Relaxed structures: Fm-3m MnO(100) on P42/mnm SnO2(100)

3 cells of MnO(100) on 4 of SnO2(100), with [01-1] along [001]; the film is strained by +4.1% and +0.9% in the plane and −2.7% along its normal. The learned potential PET-MAD placed the film on the substrate, for up to three pairs of terminations. DFT then relaxed up to 6 Å on each side of the interface, with the rest of the substrate held and the rest of the film rigid, and the same atoms of each slab alone.

The interface (54 Mn, 118 O and 32 Sn atoms), relaxed in r2SCAN+rVV10:
204
Lattice="6.4097 0 0 0 9.5039 0 0 0 51.2" pbc="T T F"
O 3.204 1.725 6.797
O 6.409 1.725 6.797
O 3.204 6.477 6.797
O 6.409 6.477 6.797
Sn 1.601 2.321 7.831
Sn 4.806 2.321 7.831
Sn 1.601 7.073 7.831
Sn 4.806 7.073 7.831
O 0 3.425 8.691
O 3.205 3.425 8.691
O 0 8.177 8.691
O 3.205 8.177 8.691
O 1.601 0.973 9.348
O 4.806 0.973 9.348
O 1.601 5.725 9.348
O 4.806 5.725 9.348
Sn 3.203 0.005 10.233
Sn 6.408 0.005 10.233
Sn 3.203 4.757 10.233
Sn 6.408 4.757 10.233
O 1.601 3.822 11.141
O 4.806 3.822 11.141
O 1.601 8.574 11.141
O 4.806 8.574 11.141
O 0 1.451 11.692
O 3.205 1.451 11.692
O 0 6.203 11.692
O 3.205 6.203 11.692
Sn 1.602 2.376 12.605
Sn 4.807 2.376 12.605
Sn 1.602 7.128 12.605
Sn 4.807 7.128 12.605
O 0 3.3 13.529
O 3.205 3.3 13.529
O 0 8.052 13.529
O 3.205 8.052 13.529
O 1.602 0.923 14.057
O 4.807 0.923 14.057
O 1.602 5.676 14.057
O 4.807 5.676 14.057
Sn 0 0 14.981
Sn 3.205 0 14.981
Sn 0 4.752 14.981
Sn 3.205 4.752 14.981
O 1.602 3.828 15.905
O 4.807 3.828 15.905
O 1.602 8.58 15.905
O 4.807 8.58 15.905
O 0 1.452 16.433
O 3.205 1.452 16.433
O 0 6.204 16.433
O 3.205 6.204 16.433
Sn 1.602 2.376 17.357
Sn 4.807 2.376 17.357
Sn 1.602 7.128 17.357
Sn 4.807 7.128 17.357
O 0 3.3 18.281
O 3.205 3.3 18.281
O 0 8.052 18.281
O 3.205 8.052 18.281
O 1.602 0.923 18.809
O 4.807 0.923 18.809
O 1.602 5.676 18.809
O 4.807 5.676 18.809
Sn 0 0 19.733
Sn 3.205 0 19.733
Sn 0 4.752 19.733
Sn 3.205 4.752 19.733
O 1.603 3.824 20.623
O 4.807 3.824 20.623
O 1.602 8.551 20.678
O 4.807 8.551 20.678
O 0.001 1.428 21.219
O 3.206 1.428 21.219
O 3.204 6.142 21.236
O 6.409 6.142 21.236
Sn 1.604 2.418 22.087
Sn 4.809 2.418 22.087
Sn 1.601 7.057 22.128
Sn 4.806 7.057 22.128
O 0.002 3.366 22.965
O 3.207 3.366 22.965
O 3.202 8.022 23.027
O 6.407 8.022 23.027
O 1.598 1.024 23.615
O 4.803 1.024 23.615
O 1.605 5.726 23.727
O 4.809 5.725 23.727
Sn 3.198 9.48 24.384
Sn 6.403 9.48 24.384
Sn 0.004 4.646 24.578
Sn 3.208 4.646 24.578
O 1.607 3.567 25.331
O 4.812 3.567 25.33
O 1.591 8.757 25.468
O 4.796 8.757 25.468
O 0.005 5.703 26.324
O 3.211 5.703 26.324
Mn 1.606 6.815 26.794
Mn 4.811 6.815 26.795
Mn 1.625 2.946 27.176
Mn 4.83 2.947 27.176
O 0.019 1.571 27.308
O 3.224 1.571 27.308
Mn 1.65 0.029 27.44
Mn 4.855 0.029 27.439
O 3.18 8.033 27.564
O 6.384 8.033 27.564
O 1.588 3.304 29.227
O 4.793 3.304 29.227
Mn 3.127 4.811 29.347
Mn 6.332 4.811 29.347
Mn 3.106 1.586 29.439
Mn 6.311 1.586 29.439
O 1.517 6.246 29.445
O 4.722 6.246 29.445
O 1.501 0.127 29.547
O 4.706 0.127 29.548
Mn 0.035 7.838 29.516
Mn 3.24 7.838 29.516
Mn 1.463 3.19 31.531
Mn 4.668 3.19 31.531
O 3.076 4.728 31.547
O 6.28 4.728 31.547
Mn 1.497 0.01 31.592
Mn 4.702 0.01 31.592
O 3.079 1.675 31.565
O 6.284 1.675 31.565
Mn 1.483 6.302 31.561
Mn 4.688 6.302 31.561
O 3.077 7.912 31.588
O 6.281 7.912 31.588
O 1.419 0.01 33.705
O 4.624 0.01 33.705
Mn 3.022 1.594 33.705
Mn 6.226 1.594 33.705
O 1.419 3.178 33.705
O 4.624 3.178 33.705
Mn 3.022 4.762 33.705
Mn 6.226 4.762 33.705
O 1.419 6.346 33.705
O 4.624 6.346 33.705
Mn 3.022 7.93 33.705
Mn 6.226 7.93 33.705
Mn 1.354 0.01 35.844
Mn 4.559 0.01 35.844
O 2.956 1.594 35.844
O 6.161 1.594 35.844
Mn 1.354 3.178 35.844
Mn 4.559 3.178 35.844
O 2.956 4.762 35.844
O 6.161 4.762 35.844
Mn 1.354 6.346 35.844
Mn 4.559 6.346 35.844
O 2.956 7.93 35.844
O 6.161 7.93 35.844
O 1.288 0.01 37.982
O 4.493 0.01 37.982
Mn 2.891 1.594 37.982
Mn 6.096 1.594 37.982
O 1.288 3.178 37.982
O 4.493 3.178 37.982
Mn 2.891 4.762 37.982
Mn 6.096 4.762 37.982
O 1.288 6.346 37.982
O 4.493 6.346 37.982
Mn 2.891 7.93 37.982
Mn 6.096 7.93 37.982
Mn 1.223 0.01 40.121
Mn 4.428 0.01 40.121
O 2.826 1.594 40.121
O 6.03 1.594 40.121
Mn 1.223 3.178 40.121
Mn 4.428 3.178 40.121
O 2.826 4.762 40.121
O 6.03 4.762 40.121
Mn 1.223 6.346 40.121
Mn 4.428 6.346 40.121
O 2.826 7.93 40.121
O 6.03 7.93 40.121
O 1.158 0.01 42.259
O 4.363 0.01 42.259
Mn 2.76 1.594 42.259
Mn 5.965 1.594 42.259
O 1.158 3.178 42.259
O 4.363 3.178 42.259
Mn 2.76 4.762 42.259
Mn 5.965 4.762 42.259
O 1.158 6.346 42.259
O 4.363 6.346 42.259
Mn 2.76 7.93 42.259
Mn 5.965 7.93 42.259
Mn 1.092 0.01 44.398
Mn 4.297 0.01 44.398
O 2.695 1.594 44.398
O 5.9 1.594 44.398
Mn 1.092 3.178 44.398
Mn 4.297 3.178 44.398
O 2.695 4.762 44.398
O 5.9 4.762 44.398
Mn 1.092 6.346 44.398
Mn 4.297 6.346 44.398
O 2.695 7.93 44.398
O 5.9 7.93 44.398

The strained slab of Fm-3m MnO(100) alone (54 Mn and 54 O atoms), relaxed in r2SCAN+rVV10:
108
Lattice="6.4097 0 0 0 9.5039 0 0 0 30.24" pbc="T T F"
O 3.196 1.547 6.568
O 6.401 1.547 6.568
Mn 1.621 3.131 6.58
Mn 4.826 3.131 6.58
O 3.196 4.715 6.568
O 6.401 4.715 6.568
Mn 1.621 6.299 6.58
Mn 4.826 6.299 6.58
O 3.196 7.883 6.568
O 6.401 7.883 6.568
Mn 1.621 9.467 6.58
Mn 4.826 9.467 6.58
Mn 3.146 1.548 8.693
Mn 6.35 1.548 8.693
O 1.541 3.131 8.701
O 4.746 3.131 8.701
Mn 3.146 4.715 8.693
Mn 6.35 4.715 8.693
O 1.541 6.299 8.701
O 4.746 6.299 8.701
Mn 3.146 7.883 8.693
Mn 6.35 7.883 8.693
O 1.541 9.467 8.701
O 4.746 9.467 8.701
O 3.08 1.547 10.84
O 6.285 1.547 10.84
Mn 1.476 3.131 10.84
Mn 4.681 3.131 10.84
O 3.08 4.715 10.84
O 6.285 4.715 10.84
Mn 1.476 6.299 10.84
Mn 4.681 6.299 10.84
O 3.08 7.883 10.84
O 6.285 7.883 10.84
Mn 1.476 9.467 10.84
Mn 4.681 9.467 10.84
Mn 3.015 1.547 12.981
Mn 6.219 1.547 12.981
O 1.412 3.131 12.981
O 4.617 3.131 12.981
Mn 3.015 4.715 12.981
Mn 6.219 4.715 12.981
O 1.412 6.299 12.981
O 4.617 6.299 12.981
Mn 3.015 7.883 12.981
Mn 6.219 7.883 12.981
O 1.412 9.467 12.981
O 4.617 9.467 12.981
O 2.949 1.547 15.12
O 6.154 1.547 15.12
Mn 1.347 3.131 15.12
Mn 4.552 3.131 15.12
O 2.949 4.715 15.12
O 6.154 4.715 15.12
Mn 1.347 6.299 15.12
Mn 4.552 6.299 15.12
O 2.949 7.883 15.12
O 6.154 7.883 15.12
Mn 1.347 9.467 15.12
Mn 4.552 9.467 15.12
Mn 2.884 1.547 17.259
Mn 6.089 1.547 17.259
O 1.281 3.131 17.259
O 4.486 3.131 17.259
Mn 2.884 4.715 17.259
Mn 6.089 4.715 17.259
O 1.281 6.299 17.259
O 4.486 6.299 17.259
Mn 2.884 7.883 17.259
Mn 6.089 7.883 17.259
O 1.281 9.467 17.259
O 4.486 9.467 17.259
O 2.818 1.547 19.397
O 6.023 1.547 19.397
Mn 1.216 3.131 19.397
Mn 4.421 3.131 19.397
O 2.818 4.715 19.397
O 6.023 4.715 19.397
Mn 1.216 6.299 19.397
Mn 4.421 6.299 19.397
O 2.818 7.883 19.397
O 6.023 7.883 19.397
Mn 1.216 9.467 19.397
Mn 4.421 9.467 19.397
Mn 2.753 1.547 21.536
Mn 5.958 1.547 21.536
O 1.151 3.131 21.536
O 4.356 3.131 21.536
Mn 2.753 4.715 21.536
Mn 5.958 4.715 21.536
O 1.151 6.299 21.536
O 4.356 6.299 21.536
Mn 2.753 7.883 21.536
Mn 5.958 7.883 21.536
O 1.151 9.467 21.536
O 4.356 9.467 21.536
O 2.688 1.547 23.675
O 5.893 1.547 23.675
Mn 1.085 3.131 23.675
Mn 4.29 3.131 23.675
O 2.688 4.715 23.675
O 5.893 4.715 23.675
Mn 1.085 6.299 23.675
Mn 4.29 6.299 23.675
O 2.688 7.883 23.675
O 5.893 7.883 23.675
Mn 1.085 9.467 23.675
Mn 4.29 9.467 23.675
